Relaxed structures from a DFT study of the Sc adatom on Al/Sc-terminated L12 Al3Sc(111)

They can include metastable forms and reference structures, such as a clean host or a free molecule. Learned potentials proposed many of the starting structures, and made any amorphous part.

A slab (Al45Sc16), relaxed in r2SCAN with the first 24 atoms held:
61
Lattice="0 -10.0102 0 8.6691 5.0051 0 0 0 24" pbc="T T F"
Al 0 -8.342 6.5
Al 1.445 -5.839 6.5
Al 4.335 -5.839 6.5
Sc 0 -3.337 6.5
Al 2.89 -3.337 6.5
Sc 5.779 -3.337 6.5
Al 1.445 -0.834 6.5
Al 4.335 -0.834 6.5
Al 7.224 -0.834 6.5
Sc 2.89 1.668 6.5
Al 5.779 1.668 6.5
Al 7.224 4.171 6.5
Al 1.445 -7.508 8.859
Al 0 -5.005 8.859
Sc 2.89 -5.005 8.859
Al 5.779 -5.005 8.859
Al 1.445 -2.503 8.859
Al 4.335 -2.503 8.859
Al 7.224 -2.503 8.859
Sc 0 0 8.859
Al 2.89 0 8.859
Sc 5.779 0 8.859
Al 4.335 2.503 8.859
Al 7.224 2.502 8.859
Al 2.89 -6.68 11.235
Al 1.451 -4.177 11.225
Al 4.329 -4.177 11.225
Al 7.232 -4.173 11.225
Al 0.002 -1.66 11.225
Sc 2.89 -1.674 11.245
Al 5.777 -1.66 11.225
Sc 8.664 -1.666 11.245
Al 1.45 0.837 11.235
Al 4.329 0.837 11.235
Al 7.216 0.832 11.225
Sc 5.784 3.34 11.245
Sc 0 -3.337 13.539
Sc 5.779 -3.337 13.539
Al 1.42 -5.838 13.62
Al 4.358 -5.838 13.619
Al 2.889 -3.334 13.64
Al 8.655 -3.316 13.62
Al 1.455 -0.856 13.62
Al 4.324 -0.856 13.62
Al 7.226 -0.835 13.64
Sc 2.889 1.668 13.639
Al 5.793 1.689 13.619
Al 7.221 4.169 13.64
Al 1.245 -7.393 15.967
Sc 2.89 -5.073 15.964
Al 2.889 -0.231 15.965
Sc 0.058 0.034 15.964
Sc 5.721 0.034 15.964
Al 4.534 2.618 15.965
Al 5.825 -4.976 16.073
Al 1.442 -2.557 16.073
Al 4.337 -2.557 16.073
Al 7.176 -2.477 16.072
Al 8.623 0.029 16.072
Al 7.273 2.528 16.073
Sc 2.892 1.667 17.915

A slab (Al45Sc16), relaxed in r2SCAN with the first 24 atoms held:
61
Lattice="0 -10.0102 0 8.6691 5.0051 0 0 0 24" pbc="T T F"
Al 0 -8.342 6.5
Al 1.445 -5.839 6.5
Al 4.335 -5.839 6.5
Sc 0 -3.337 6.5
Al 2.89 -3.337 6.5
Sc 5.779 -3.337 6.5
Al 1.445 -0.834 6.5
Al 4.335 -0.834 6.5
Al 7.224 -0.834 6.5
Sc 2.89 1.668 6.5
Al 5.779 1.668 6.5
Al 7.224 4.171 6.5
Al 1.445 -7.508 8.859
Al 0 -5.005 8.859
Sc 2.89 -5.005 8.859
Al 5.779 -5.005 8.859
Al 1.445 -2.503 8.859
Al 4.335 -2.503 8.859
Al 7.224 -2.503 8.859
Sc 0 0 8.859
Al 2.89 0 8.859
Sc 5.779 0 8.859
Al 4.335 2.503 8.859
Al 7.224 2.502 8.859
Sc 0 -6.674 11.242
Al 2.889 -6.669 11.226
Al 1.449 -4.173 11.232
Al 4.33 -4.173 11.226
Al 7.23 -4.173 11.226
Al 0.002 -1.664 11.226
Sc 2.89 -1.669 11.242
Al 5.78 -1.664 11.232
Al 1.442 0.832 11.232
Al 4.338 0.83 11.227
Al 7.221 0.83 11.227
Sc 5.78 3.337 11.255
Al 0 -8.319 13.64
Al 1.426 -5.852 13.64
Al 4.335 -5.84 13.605
Sc 0.005 -3.339 13.566
Al 2.892 -3.314 13.64
Sc 5.78 -3.332 13.565
Al 1.465 -0.847 13.64
Al 4.315 -0.845 13.64
Al 7.245 -0.845 13.64
Sc 2.886 1.666 13.565
Al 5.78 1.668 13.606
Al 7.225 4.17 13.605
Sc 2.93 -5.029 15.96
Al 5.781 -4.887 15.993
Sc 5.781 0.043 15.96
Al 4.233 2.442 15.997
Al 7.327 2.442 15.997
Sc 8.631 4.981 15.96
Al 1.396 -7.509 16.069
Al 0.027 -5.048 16.069
Al 1.496 -2.504 16.069
Al 4.311 -2.46 16.069
Al 7.25 -2.46 16.069
Al 2.865 -0.044 16.069
Sc 5.78 -6.668 18.044
